Relaxed structures: Fm-3m ZrB12(110) on P63/mmc Mg(10-10)

3 cells of ZrB12(110) on 7 of Mg(10-10), with [1-10] along [0001]; the film is strained by +0.2% and −0.8% in the plane and +0.2% along its normal. The learned potential PET-MAD placed the film on the substrate, for up to three pairs of terminations. DFT then relaxed up to 6 Å on each side of the interface, with the rest of the substrate held and the rest of the film rigid, and the same atoms of each slab alone.

The interface (144 B, 70 Mg and 12 Zr atoms), relaxed in r2SCAN+rVV10:
226
Lattice="0 5.2365 0 -21.9923 0 0 0 0 35.84" pbc="T T F"
Mg -18.855 3.925 6.7
Mg -15.713 3.925 6.7
Mg -12.571 3.925 6.7
Mg -9.429 3.925 6.7
Mg -6.287 3.925 6.7
Mg -3.146 3.925 6.7
Mg -0.004 3.925 6.7
Mg -20.425 1.307 7.463
Mg -17.284 1.307 7.463
Mg -14.142 1.307 7.463
Mg -11 1.307 7.463
Mg -7.858 1.307 7.463
Mg -4.717 1.307 7.463
Mg -1.575 1.307 7.463
Mg -20.424 3.926 9.39
Mg -17.283 3.926 9.39
Mg -14.141 3.926 9.39
Mg -10.999 3.926 9.39
Mg -7.857 3.926 9.39
Mg -4.716 3.926 9.39
Mg -1.574 3.926 9.39
Mg -18.852 1.31 10.242
Mg -15.711 1.31 10.242
Mg -12.569 1.31 10.242
Mg -9.427 1.31 10.242
Mg -6.285 1.31 10.242
Mg -3.144 1.31 10.242
Mg -0.002 1.31 10.242
Mg -18.851 3.927 12.096
Mg -15.709 3.927 12.096
Mg -12.567 3.927 12.096
Mg -9.425 3.927 12.096
Mg -6.284 3.927 12.096
Mg -3.142 3.927 12.096
Mg 0 3.927 12.096
Mg -20.421 1.309 13.003
Mg -17.28 1.309 13.003
Mg -14.138 1.309 13.003
Mg -10.996 1.309 13.003
Mg -7.854 1.309 13.003
Mg -4.713 1.309 13.003
Mg -1.571 1.309 13.003
Mg -7.851 3.882 14.724
Mg -1.587 3.882 14.723
Mg -17.316 3.922 14.834
Mg -14.111 3.922 14.848
Mg -20.372 3.931 14.912
Mg -11.056 3.931 14.909
Mg -4.721 3.821 15.142
Mg -6.418 1.203 15.675
Mg -3.025 1.203 15.665
Mg -21.942 1.324 15.75
Mg -15.713 1.298 15.797
Mg -9.486 1.322 15.752
Mg -18.859 1.303 16.103
Mg -12.572 1.303 16.111
Mg -15.729 3.919 17.333
Mg -9.239 3.973 17.333
Mg -0.206 3.976 17.334
Mg -4.717 1.601 17.941
Mg -3.267 4.171 18.137
Mg -6.184 4.168 18.154
Mg -1.851 1.482 18.44
Mg -7.587 1.482 18.468
Mg -19.001 3.995 18.467
Mg -12.452 3.995 18.466
Mg -21.094 1.355 18.887
Mg -17.325 1.371 18.896
Mg -14.144 1.371 18.891
Mg -10.36 1.355 18.891
B -19.328 0.532 20.093
B -12.143 0.534 20.086
B -4.744 0.502 20.055
B -19.34 2.221 20.169
B -12.131 2.22 20.163
B -4.744 2.225 20.178
Zr -15.736 3.979 20.274
Zr -8.455 3.979 20.255
Zr -1.026 3.979 20.252
B -6.159 3.11 20.543
B -3.326 3.11 20.537
B -15.735 1.252 20.641
B -8.462 1.254 20.628
B -1.021 1.254 20.623
B -20.724 3.115 20.604
B -17.994 3.122 20.626
B -13.478 3.122 20.625
B -10.75 3.116 20.603
B -6.066 4.811 20.626
B -3.418 4.81 20.62
B -20.631 4.813 20.666
B -18.083 4.807 20.703
B -13.386 4.808 20.702
B -10.845 4.813 20.667
B -4.741 3.752 21.391
B -7.304 2.217 21.516
B -2.181 2.217 21.511
B -19.371 3.768 21.516
B -12.102 3.768 21.517
B -21.803 0.431 21.586
B -16.941 0.43 21.611
B -14.53 0.431 21.611
B -9.674 0.431 21.588
B -7.207 0.436 21.561
B -2.277 0.436 21.556
B -21.893 2.222 21.554
B -16.846 2.224 21.566
B -14.626 2.224 21.566
B -9.583 2.222 21.555
B -8.424 3.103 22.544
B -1.061 3.103 22.542
B -8.426 4.789 22.534
B -1.058 4.789 22.532
Zr -4.745 1.237 22.575
Zr -19.405 1.255 22.6
Zr -12.072 1.253 22.595
B -15.737 3.107 22.578
B -15.736 4.786 22.57
B -19.397 3.863 23.228
B -12.079 3.863 23.229
B -4.742 3.854 23.161
B -7.147 0.422 23.348
B -2.337 0.422 23.344
B -7.168 2.179 23.346
B -2.317 2.179 23.343
B -21.797 0.426 23.369
B -17.001 0.426 23.381
B -14.473 0.427 23.381
B -9.68 0.425 23.37
B -21.82 2.182 23.374
B -16.98 2.179 23.38
B -14.494 2.179 23.381
B -9.657 2.182 23.375
B -5.954 4.787 24.134
B -3.529 4.787 24.132
B -20.632 3.013 24.183
B -18.172 3.01 24.184
B -13.304 3.012 24.186
B -10.845 3.012 24.183
B -5.965 3.006 24.155
B -3.52 3.005 24.154
B -20.622 4.791 24.161
B -18.179 4.788 24.164
B -13.295 4.79 24.165
B -10.854 4.789 24.161
B -15.737 1.281 24.284
B -8.406 1.279 24.27
B -1.078 1.279 24.269
B -19.4 0.425 25.075
B -12.07 0.425 25.075
B -4.739 0.425 25.075
B -19.405 2.106 25.074
B -12.074 2.106 25.074
B -4.743 2.106 25.074
Zr -15.74 3.884 25.072
Zr -8.409 3.884 25.072
Zr -1.078 3.884 25.072
B -20.689 4.775 25.944
B -18.117 4.773 25.944
B -13.359 4.775 25.944
B -10.786 4.773 25.944
B -6.028 4.775 25.944
B -3.456 4.773 25.944
B -15.738 1.28 25.951
B -8.407 1.28 25.951
B -1.077 1.28 25.951
B -20.63 3.004 25.967
B -18.177 3.003 25.965
B -13.3 3.004 25.967
B -10.846 3.003 25.965
B -5.969 3.004 25.967
B -3.516 3.003 25.965
B -21.791 2.123 26.812
B -17.013 2.124 26.812
B -14.461 2.123 26.812
B -9.682 2.124 26.812
B -7.13 2.123 26.812
B -2.351 2.124 26.812
B -19.403 3.99 26.801
B -12.073 3.99 26.801
B -4.742 3.99 26.801
B -21.843 0.359 26.863
B -16.963 0.358 26.862
B -14.512 0.359 26.863
B -9.632 0.358 26.862
B -7.181 0.359 26.863
B -2.302 0.358 26.862
Zr -19.401 1.243 27.455
Zr -12.07 1.243 27.455
Zr -4.739 1.243 27.455
B -15.737 4.609 27.712
B -8.406 4.609 27.712
B -1.076 4.609 27.712
B -15.738 2.907 27.888
B -8.407 2.907 27.888
B -1.076 2.907 27.888
B -19.408 4.232 28.511
B -12.077 4.232 28.511
B -4.746 4.232 28.511
B -21.597 2.088 28.574
B -17.209 2.089 28.572
B -14.266 2.088 28.574
B -9.878 2.089 28.572
B -6.935 2.088 28.574
B -2.547 2.089 28.572
B -16.703 0.313 28.823
B -14.779 0.312 28.825
B -9.372 0.313 28.823
B -7.448 0.312 28.825
B -2.041 0.313 28.823
B -0.117 0.312 28.825
B -15.738 1.686 29.232
B -8.407 1.686 29.232
B -1.076 1.686 29.232
B -20.94 4.457 29.203
B -17.88 4.467 29.207
B -13.609 4.457 29.203
B -10.549 4.467 29.207
B -6.279 4.457 29.203
B -3.218 4.467 29.207
B -20.238 2.923 29.262
B -18.567 2.927 29.263
B -12.907 2.923 29.262
B -11.236 2.927 29.263
B -5.576 2.923 29.262
B -3.906 2.927 29.263

The strained slab of Fm-3m ZrB12(110) alone (144 B and 12 Zr atoms), relaxed in r2SCAN+rVV10:
156
Lattice="0 5.2365 0 -21.9923 0 0 0 0 22.4" pbc="T T F"
B -19.411 1.819 6.605
B -12.081 1.818 6.605
B -4.75 1.819 6.605
B -19.409 0.213 6.7
B -12.078 0.213 6.7
B -4.747 0.213 6.7
Zr -15.745 3.659 6.654
Zr -8.414 3.658 6.654
Zr -1.083 3.659 6.654
B -20.809 4.565 7.061
B -18.011 4.564 7.061
B -13.478 4.565 7.061
B -10.68 4.564 7.061
B -6.147 4.565 7.061
B -3.349 4.565 7.061
B -15.744 1.424 7.163
B -8.414 1.424 7.163
B -1.083 1.424 7.163
B -20.549 2.918 7.197
B -18.271 2.917 7.199
B -13.218 2.918 7.197
B -10.941 2.917 7.199
B -5.888 2.918 7.197
B -3.61 2.917 7.198
B -16.785 0.261 7.935
B -14.703 0.261 7.935
B -9.454 0.26 7.935
B -7.372 0.26 7.935
B -2.124 0.261 7.935
B -0.042 0.261 7.935
B -19.41 4.109 8.005
B -12.079 4.109 8.005
B -4.748 4.109 8.005
B -21.734 2.018 8.107
B -17.086 2.017 8.107
B -14.403 2.017 8.107
B -9.756 2.017 8.107
B -7.072 2.017 8.107
B -2.425 2.017 8.107
B -15.745 2.9 8.934
B -8.414 2.9 8.934
B -1.083 2.901 8.934
B -15.744 4.601 8.999
B -8.414 4.601 8.999
B -1.083 4.601 8.999
Zr -19.41 1.267 9.164
Zr -12.079 1.267 9.164
Zr -4.748 1.267 9.164
B -19.41 3.926 9.732
B -12.079 3.926 9.732
B -4.749 3.926 9.732
B -21.837 0.338 9.798
B -16.983 0.337 9.798
B -14.506 0.338 9.798
B -9.652 0.337 9.798
B -7.175 0.338 9.798
B -2.321 0.337 9.798
B -21.814 2.102 9.873
B -17.006 2.101 9.873
B -14.483 2.102 9.873
B -9.675 2.101 9.873
B -7.152 2.102 9.873
B -2.345 2.101 9.873
B -20.626 2.983 10.667
B -18.195 2.982 10.667
B -13.295 2.983 10.667
B -10.864 2.982 10.667
B -5.964 2.983 10.667
B -3.534 2.982 10.667
B -20.667 4.762 10.668
B -18.152 4.761 10.667
B -13.336 4.762 10.668
B -10.822 4.761 10.667
B -6.006 4.762 10.668
B -3.491 4.761 10.667
B -15.745 1.224 10.757
B -8.414 1.224 10.757
B -1.083 1.224 10.757
B -19.407 0.391 11.573
B -12.076 0.391 11.573
B -4.745 0.391 11.573
B -19.412 2.071 11.572
B -12.081 2.071 11.572
B -4.75 2.071 11.572
Zr -15.746 3.85 11.569
Zr -8.416 3.85 11.569
Zr -1.085 3.85 11.569
B -15.745 1.245 12.448
B -8.414 1.245 12.448
B -1.083 1.245 12.448
B -20.696 4.741 12.442
B -18.124 4.739 12.442
B -13.365 4.741 12.442
B -10.793 4.739 12.442
B -6.035 4.741 12.442
B -3.462 4.739 12.442
B -20.637 2.97 12.465
B -18.184 2.969 12.463
B -13.306 2.97 12.465
B -10.853 2.969 12.463
B -5.976 2.97 12.465
B -3.522 2.969 12.463
B -21.798 2.089 13.31
B -17.02 2.09 13.309
B -14.467 2.089 13.31
B -9.689 2.09 13.309
B -7.137 2.089 13.31
B -2.358 2.09 13.309
B -19.41 3.956 13.299
B -12.079 3.956 13.299
B -4.749 3.956 13.299
B -21.85 0.325 13.361
B -16.97 0.324 13.36
B -14.519 0.325 13.361
B -9.639 0.324 13.36
B -7.188 0.325 13.361
B -2.308 0.324 13.36
Zr -19.408 1.209 13.953
Zr -12.077 1.209 13.953
Zr -4.746 1.209 13.953
B -15.744 4.575 14.21
B -8.413 4.575 14.21
B -1.082 4.575 14.21
B -15.745 2.872 14.386
B -8.414 2.872 14.386
B -1.083 2.872 14.386
B -19.414 4.198 15.009
B -12.084 4.198 15.009
B -4.753 4.198 15.009
B -21.604 2.054 15.072
B -17.215 2.054 15.07
B -14.273 2.054 15.072
B -9.885 2.054 15.07
B -6.942 2.054 15.072
B -2.554 2.054 15.07
B -16.709 0.279 15.32
B -14.785 0.277 15.323
B -9.379 0.279 15.32
B -7.454 0.277 15.323
B -2.048 0.279 15.32
B -0.124 0.277 15.323
B -15.745 1.651 15.73
B -8.414 1.651 15.73
B -1.083 1.651 15.73
B -20.947 4.423 15.701
B -17.887 4.432 15.705
B -13.616 4.423 15.701
B -10.556 4.432 15.705
B -6.285 4.423 15.701
B -3.225 4.432 15.705
B -20.244 2.889 15.76
B -18.574 2.892 15.761
B -12.914 2.889 15.76
B -11.243 2.892 15.761
B -5.583 2.889 15.76
B -3.912 2.892 15.761

The interface (144 B, 70 Mg and 12 Zr atoms), relaxed in r2SCAN+rVV10:
226
Lattice="0 5.2365 0 -21.9923 0 0 0 0 35.84" pbc="T T F"
Mg -18.855 3.925 6.771
Mg -15.713 3.925 6.771
Mg -12.571 3.925 6.771
Mg -9.429 3.925 6.771
Mg -6.287 3.925 6.771
Mg -3.146 3.925 6.771
Mg -0.004 3.925 6.771
Mg -20.425 1.307 7.535
Mg -17.284 1.307 7.535
Mg -14.142 1.307 7.535
Mg -11 1.307 7.535
Mg -7.858 1.307 7.535
Mg -4.717 1.307 7.535
Mg -1.575 1.307 7.535
Mg -20.424 3.926 9.461
Mg -17.283 3.926 9.461
Mg -14.141 3.926 9.461
Mg -10.999 3.926 9.461
Mg -7.857 3.926 9.461
Mg -4.716 3.926 9.461
Mg -1.574 3.926 9.461
Mg -18.852 1.31 10.313
Mg -15.711 1.31 10.313
Mg -12.569 1.31 10.313
Mg -9.427 1.31 10.313
Mg -6.285 1.31 10.313
Mg -3.144 1.31 10.313
Mg -0.002 1.31 10.313
Mg -18.851 3.927 12.167
Mg -15.709 3.927 12.167
Mg -12.567 3.927 12.167
Mg -9.425 3.927 12.167
Mg -6.284 3.927 12.167
Mg -3.142 3.927 12.167
Mg 0 3.927 12.167
Mg -20.421 1.309 13.074
Mg -17.28 1.309 13.074
Mg -14.138 1.309 13.074
Mg -10.996 1.309 13.074
Mg -7.854 1.309 13.074
Mg -4.713 1.309 13.074
Mg -1.571 1.309 13.074
Mg -20.398 3.872 14.914
Mg -14.157 3.873 14.916
Mg -17.277 3.863 15.028
Mg -10.94 3.989 15.012
Mg -7.852 3.996 15.034
Mg -4.711 3.996 15.03
Mg -1.624 3.986 15.013
Mg -21.974 1.204 15.62
Mg -12.583 1.208 15.623
Mg -6.282 1.243 15.698
Mg -18.925 1.264 15.786
Mg -15.633 1.263 15.787
Mg -9.395 1.514 15.813
Mg -3.169 1.512 15.812
Mg -21.878 3.474 17.578
Mg -12.67 3.474 17.581
Mg -6.272 3.261 17.796
Mg -18.729 4.045 17.877
Mg -15.805 4.03 17.869
Mg -11.113 0.757 18.117
Mg -1.442 0.761 18.112
Mg -17.284 1.569 18.212
Mg -7.967 0.559 18.329
Mg -4.585 0.56 18.332
Mg -20.568 0.929 18.501
Mg -13.982 0.931 18.5
Mg -9.512 3.218 19.022
Mg -3.037 3.22 19.021
B -12.299 2.421 19.72
B -0.244 2.423 19.719
B -7.281 2.303 19.848
B -5.261 2.303 19.85
B -19.428 2.615 19.808
B -15.105 2.617 19.812
B -17.267 0.116 19.925
B -9.873 0.23 19.939
B -2.669 0.23 19.939
B -7.195 4.085 19.9
B -5.346 4.085 19.901
B -21.851 4.155 19.916
B -20.041 4.218 19.937
B -14.492 4.219 19.935
B -12.682 4.155 19.916
B -18.278 1.557 20.534
B -16.256 1.557 20.532
B -8.6 1.446 20.627
B -3.941 1.446 20.627
B -11.129 1.498 20.567
B -1.413 1.498 20.566
B -20.902 2.944 20.739
B -13.631 2.946 20.741
B -8.452 4.947 20.746
B -4.089 4.947 20.747
B -11.366 4.984 20.732
B -1.175 4.984 20.732
B -18.725 5.063 20.802
B -15.807 5.064 20.801
B -6.271 3.109 20.934
B -9.908 4.123 21.337
B -2.633 4.123 21.337
B -9.882 2.393 21.383
B -2.659 2.393 21.383
B -17.266 4.168 21.381
B -17.266 2.47 21.567
Zr -20.99 0.537 21.846
Zr -13.543 0.537 21.846
Zr -6.271 0.573 21.794
B -18.488 1.446 22.411
B -16.045 1.446 22.41
B -11.078 1.473 22.423
B -1.463 1.473 22.423
B -20.945 3.087 22.445
B -13.588 3.088 22.446
B -8.755 1.482 22.466
B -3.786 1.482 22.466
B -18.511 4.911 22.52
B -16.021 4.912 22.519
B -11.129 4.888 22.495
B -8.709 4.892 22.505
B -3.832 4.892 22.505
B -1.411 4.888 22.495
B -6.271 3.137 22.562
B -19.66 2.256 23.331
B -14.873 2.256 23.331
B -12.285 2.267 23.33
B -0.257 2.267 23.331
B -19.696 4.027 23.342
B -14.837 4.027 23.342
B -12.336 4.035 23.331
B -0.204 4.035 23.33
B -17.266 0.55 23.381
B -9.928 0.545 23.391
B -2.611 0.544 23.391
B -7.57 2.273 23.362
B -4.971 2.273 23.361
B -7.545 4.043 23.37
B -4.996 4.043 23.37
B -20.947 1.397 24.202
B -13.587 1.397 24.201
B -6.271 1.4 24.2
B -20.942 4.94 24.204
B -13.59 4.94 24.204
B -6.27 4.943 24.202
Zr -17.267 3.239 24.352
Zr -9.949 3.22 24.354
Zr -2.593 3.22 24.355
B -17.265 0.577 25.087
B -9.935 0.577 25.087
B -2.604 0.577 25.087
B -19.686 2.283 25.133
B -14.849 2.282 25.134
B -12.355 2.283 25.133
B -7.518 2.282 25.134
B -5.024 2.283 25.133
B -0.188 2.282 25.134
B -19.719 4.049 25.14
B -14.813 4.049 25.14
B -12.388 4.049 25.14
B -7.483 4.049 25.14
B -5.058 4.049 25.14
B -0.152 4.049 25.14
B -18.542 4.938 25.939
B -15.989 4.939 25.939
B -11.211 4.938 25.939
B -8.658 4.939 25.939
B -3.88 4.938 25.939
B -1.327 4.939 25.939
B -18.517 1.458 26.012
B -16.014 1.457 26.015
B -11.186 1.458 26.012
B -8.683 1.457 26.015
B -3.855 1.458 26.012
B -1.353 1.457 26.015
B -20.932 3.095 26.077
B -13.602 3.095 26.077
B -6.271 3.095 26.077
Zr -20.928 0.519 26.619
Zr -13.598 0.519 26.619
Zr -6.267 0.519 26.619
B -17.266 2.429 26.786
B -9.935 2.429 26.786
B -2.605 2.429 26.786
B -17.265 4.134 26.837
B -9.934 4.134 26.837
B -2.603 4.134 26.837
B -18.619 5.02 27.694
B -15.911 5.022 27.694
B -11.288 5.02 27.694
B -8.58 5.022 27.694
B -3.958 5.02 27.694
B -1.249 5.022 27.694
B -20.932 2.893 27.801
B -13.601 2.893 27.801
B -6.271 2.893 27.801
B -18.303 1.563 27.872
B -16.227 1.563 27.873
B -10.973 1.563 27.872
B -8.897 1.563 27.873
B -3.642 1.563 27.872
B -1.566 1.563 27.873
B -17.266 0.376 28.562
B -9.935 0.376 28.562
B -2.604 0.376 28.562
B -19.777 4.12 28.637
B -14.755 4.117 28.635
B -12.446 4.12 28.637
B -7.424 4.117 28.635
B -5.115 4.12 28.637
B -0.093 4.117 28.635
B -19.512 2.468 28.742
B -15.021 2.468 28.743
B -12.182 2.468 28.742
B -7.69 2.468 28.743
B -4.851 2.468 28.742
B -0.359 2.468 28.743
B -20.93 1.597 29.096
B -13.6 1.597 29.096
B -6.269 1.597 29.096
Zr -17.267 3.393 29.112
Zr -9.936 3.393 29.112
Zr -2.605 3.393 29.112
B -20.935 5.215 29.183
B -13.604 5.215 29.183
B -6.273 5.215 29.183

The strained slab of Fm-3m ZrB12(110) alone (144 B and 12 Zr atoms), relaxed in r2SCAN+rVV10:
156
Lattice="0 5.2365 0 -21.9923 0 0 0 0 22.4" pbc="T T F"
B -21.778 4.069 6.518
B -20.081 4.068 6.518
B -14.447 4.069 6.518
B -12.751 4.068 6.518
B -7.117 4.069 6.518
B -5.42 4.068 6.518
B -19.516 2.521 6.606
B -15.015 2.523 6.604
B -12.185 2.521 6.606
B -7.684 2.523 6.605
B -4.854 2.521 6.606
B -0.353 2.523 6.604
B -17.264 0.157 6.703
B -9.934 0.157 6.703
B -2.603 0.157 6.703
B -18.355 1.464 7.092
B -16.174 1.465 7.091
B -11.024 1.464 7.092
B -8.844 1.465 7.091
B -3.693 1.464 7.092
B -1.513 1.465 7.091
B -18.746 4.907 7.252
B -15.782 4.908 7.253
B -11.416 4.907 7.252
B -8.451 4.908 7.253
B -4.085 4.907 7.252
B -1.12 4.908 7.253
B -20.93 2.833 7.472
B -13.6 2.833 7.472
B -6.269 2.833 7.472
B -17.264 4.1 7.902
B -9.933 4.1 7.902
B -2.603 4.1 7.902
B -17.264 2.412 8.03
B -9.934 2.412 8.03
B -2.603 2.412 8.03
Zr -20.929 0.547 8.277
Zr -13.598 0.547 8.277
Zr -6.268 0.547 8.277
B -16.161 1.469 9.05
B -8.83 1.469 9.05
B -1.499 1.469 9.05
B -18.54 4.898 9.033
B -15.989 4.897 9.033
B -11.209 4.898 9.033
B -8.658 4.897 9.034
B -3.878 4.898 9.033
B -1.327 4.897 9.034
B -18.367 1.469 9.051
B -11.036 1.469 9.051
B -3.706 1.469 9.051
B -20.93 2.95 9.142
B -13.599 2.95 9.142
B -6.269 2.95 9.142
B -17.264 0.414 9.934
B -9.933 0.414 9.934
B -2.602 0.414 9.934
B -19.715 4.023 9.899
B -14.813 4.023 9.899
B -12.385 4.023 9.899
B -7.483 4.023 9.899
B -5.054 4.023 9.899
B -0.152 4.023 9.899
B -19.56 2.266 9.96
B -14.97 2.266 9.961
B -12.229 2.266 9.96
B -7.639 2.266 9.961
B -4.898 2.266 9.96
B -0.308 2.266 9.961
B -20.93 1.413 10.713
B -13.599 1.413 10.713
B -6.269 1.413 10.713
B -20.93 4.944 10.766
B -13.599 4.944 10.766
B -6.268 4.944 10.766
Zr -17.264 3.197 10.973
Zr -9.933 3.197 10.973
Zr -2.603 3.197 10.973
B -17.263 0.546 11.665
B -9.933 0.546 11.665
B -2.602 0.546 11.665
B -19.684 2.252 11.711
B -14.847 2.252 11.712
B -12.353 2.252 11.711
B -7.516 2.252 11.712
B -5.022 2.252 11.711
B -0.186 2.252 11.712
B -19.717 4.018 11.718
B -14.811 4.018 11.718
B -12.386 4.018 11.718
B -7.481 4.018 11.718
B -5.055 4.018 11.718
B -0.15 4.018 11.718
B -18.54 4.907 12.517
B -15.987 4.908 12.517
B -11.209 4.907 12.517
B -8.656 4.908 12.517
B -3.878 4.907 12.517
B -1.325 4.908 12.517
B -18.515 1.428 12.59
B -16.012 1.426 12.593
B -11.184 1.428 12.59
B -8.681 1.426 12.593
B -3.853 1.428 12.59
B -1.35 1.426 12.593
B -20.93 3.065 12.655
B -13.599 3.065 12.655
B -6.269 3.065 12.655
Zr -20.926 0.488 13.197
Zr -13.596 0.488 13.197
Zr -6.265 0.488 13.197
B -17.264 2.398 13.364
B -9.933 2.398 13.364
B -2.603 2.398 13.364
B -17.263 4.104 13.415
B -9.932 4.104 13.415
B -2.601 4.104 13.415
B -18.617 4.989 14.272
B -15.909 4.991 14.272
B -11.286 4.989 14.272
B -8.578 4.991 14.272
B -3.955 4.989 14.272
B -1.247 4.991 14.272
B -20.93 2.862 14.379
B -13.599 2.862 14.379
B -6.269 2.862 14.379
B -18.301 1.533 14.45
B -16.225 1.532 14.451
B -10.971 1.533 14.45
B -8.895 1.532 14.451
B -3.64 1.533 14.45
B -1.564 1.532 14.451
B -17.264 0.345 15.14
B -9.933 0.345 15.14
B -2.602 0.345 15.14
B -19.775 4.089 15.215
B -14.753 4.087 15.213
B -12.444 4.089 15.215
B -7.422 4.087 15.213
B -5.113 4.089 15.215
B -0.091 4.087 15.213
B -19.51 2.438 15.32
B -15.018 2.437 15.321
B -12.18 2.438 15.32
B -7.688 2.437 15.321
B -4.849 2.438 15.32
B -0.357 2.437 15.321
B -20.928 1.566 15.674
B -13.597 1.566 15.674
B -6.267 1.566 15.674
Zr -17.265 3.363 15.69
Zr -9.934 3.363 15.69
Zr -2.603 3.363 15.69
B -20.933 5.185 15.761
B -13.602 5.185 15.761
B -6.271 5.185 15.761
